Relaxed point defects in Sr16Ru15O48 (P-1)

Each is one defect in a periodic cell, named by the atoms that it adds and removes. Nearby atoms may have rearranged, and its site needn't be the most stable one. Unless it was free, the lattice is the bulk crystal's, which may come from another functional.

One O vacancy (O95Ru30Sr32, net moment 58 μB), relaxed in r2SCAN:
157
Lattice="7.8286 -7.8206 -0.0157 -0.0435 -15.6928 -0.0237 15.6765 -15.6513 -15.7781" pbc="T T T"
Ru 23.472 -31.316 -15.8
O 21.518 -31.562 -15.579
O 19.815 -29.372 -15.593
O 17.61 -27.659 -15.604
O 15.869 -25.463 -15.575
O 21.548 -23.719 -15.579
O 19.835 -21.522 -15.576
O 17.636 -19.82 -15.586
O 15.912 -17.618 -15.553
O 19.716 -35.056 -13.872
O 19.735 -27.25 -13.865
Sr 17.686 -25.53 -13.859
O 19.316 -31.476 -13.821
O 15.836 -31.117 -13.819
Sr 17.693 -29.441 -13.811
O 15.467 -27.659 -13.818
Sr 13.794 -25.558 -13.819
O 19.35 -23.614 -13.826
O 15.852 -23.266 -13.802
Sr 13.765 -21.652 -13.777
Sr 17.717 -21.612 -13.811
O 15.494 -19.815 -13.808
Sr 13.809 -17.711 -13.814
Sr 17.714 -17.695 -13.81
Sr 13.793 -13.826 -13.776
O 15.914 -25.474 -12.108
O 13.691 -23.761 -12.108
O 15.929 -17.628 -12.09
O 13.72 -15.934 -12.058
O 17.599 -27.692 -12.006
O 12 -21.546 -11.969
O 17.628 -19.869 -12.023
O 12.033 -13.712 -11.968
Ru 15.629 -27.449 -11.853
Ru 15.655 -31.361 -11.816
O 19.264 -25.453 -11.822
Ru 11.735 -23.522 -11.832
Ru 15.64 -23.514 -11.8
Ru 11.74 -19.575 -11.846
Ru 15.674 -19.604 -11.841
Ru 11.755 -15.691 -11.825
Ru 11.763 -11.758 -11.827
O 19.264 -33.286 -11.711
O 13.678 -27.154 -11.735
O 13.711 -19.311 -11.741
O 17.601 -31.045 -11.603
O 15.344 -29.403 -11.614
O 17.616 -23.232 -11.584
O 15.376 -21.555 -11.566
O 11.654 -19.554 -9.997
O 11.653 -11.849 -9.992
O 15.72 -27.152 -9.923
Sr 17.557 -25.497 -9.941
O 15.425 -23.857 -9.863
O 12.03 -23.376 -9.887
O 15.814 -19.295 -9.91
Sr 13.702 -17.695 -9.857
O 15.469 -15.968 -9.856
Sr 13.546 -29.257 -9.801
O 12.004 -15.755 -9.837
Sr 9.833 -13.575 -9.774
Sr 13.508 -25.581 -9.736
Sr 9.843 -25.543 -9.72
Sr 9.886 -21.368 -9.74
Sr 13.534 -21.33 -9.724
O 15.584 -29.413 -8.253
O 9.762 -23.418 -8.208
O 15.625 -21.579 -8.246
O 9.822 -15.882 -8.13
O 13.754 -27.436 -7.986
O 11.696 -25.362 -7.979
O 13.802 -19.382 -7.983
Ru 15.62 -27.428 -7.922
Ru 7.823 -23.524 -7.913
Ru 11.725 -23.479 -7.91
Ru 15.63 -23.517 -7.908
Ru 11.75 -15.645 -7.884
O 11.756 -13.827 -7.851
Ru 7.85 -11.77 -7.893
O 11.757 -21.586 -7.833
O 9.675 -19.478 -7.848
O 9.712 -11.831 -7.803
O 13.687 -15.862 -7.659
O 13.692 -23.483 -7.6
O 7.991 -9.752 -7.562
O 7.741 -17.612 -7.55
Sr 13.645 -29.334 -6.061
Sr 13.545 -25.593 -6.07
Sr 9.927 -21.414 -6.087
Sr 13.609 -21.44 -6.073
O 7.999 -23.157 -5.959
Sr 9.759 -17.75 -5.975
O 11.529 -15.945 -5.961
Sr 9.926 -13.619 -6.001
Sr 9.976 -9.964 -6.046
O 11.42 -23.613 -5.933
O 7.699 -19.89 -5.906
O 8.081 -15.358 -5.948
O 7.711 -12.057 -5.891
Sr 5.974 -9.926 -5.921
O 11.812 -27.364 -5.82
O 11.834 -19.343 -5.802
O 8.036 -17.619 -4.194
O 5.844 -15.915 -4.229
O 4.146 -13.708 -4.155
O 8.106 -9.773 -4.237
O 5.878 -8.088 -4.174
O 9.759 -19.826 -4.106
O 9.788 -12.017 -4.08
O 4.183 -5.893 -4.142
Ru 7.803 -23.493 -4.021
Ru 11.709 -23.477 -3.991
Ru 7.793 -19.586 -3.973
Ru 11.722 -19.54 -3.972
Ru 11.737 -15.67 -3.973
Ru 7.796 -15.644 -4.012
Ru 7.836 -11.739 -3.957
Ru 3.925 -3.93 -3.944
O 11.478 -25.462 -3.806
O 5.838 -19.356 -3.783
O 9.772 -15.43 -3.753
O 5.87 -11.484 -3.761
O 9.753 -23.262 -3.721
O 7.55 -21.547 -3.71
O 7.577 -13.699 -3.698
O 3.659 -9.798 -3.661
Sr 9.677 -25.361 -2.044
Sr 5.755 -21.48 -2.003
Sr 9.646 -21.461 -2.012
O 7.972 -19.373 -2.008
Sr 5.751 -17.565 -2.02
Sr 9.664 -17.51 -1.997
O 7.602 -15.888 -2.003
O 4.125 -15.518 -2.004
Sr 5.776 -13.624 -1.998
Sr 9.677 -13.637 -1.997
O 3.728 -11.996 -1.961
O 8.009 -11.515 -1.995
Sr 5.77 -9.711 -1.979
O 7.643 -8.061 -1.996
O 4.119 -7.637 -1.977
O 3.745 -4.126 -1.942
O 7.553 -21.558 -0.256
O 5.827 -19.355 -0.233
O 3.63 -17.648 -0.235
O 1.921 -15.45 -0.243
O 7.573 -13.707 -0.246
O 5.853 -11.511 -0.217
O 3.658 -9.801 -0.219
O 1.934 -7.615 -0.224
Ru 7.791 -19.599 -0.033
Ru -0.035 -15.697 -0.023
Ru 3.882 -15.68 -0.025
Ru 3.896 -11.771 -0.025
Ru 3.906 -7.831 -0.016
Ru -0.006 -3.928 -0.005
Ru 3.915 -3.912 -0.008
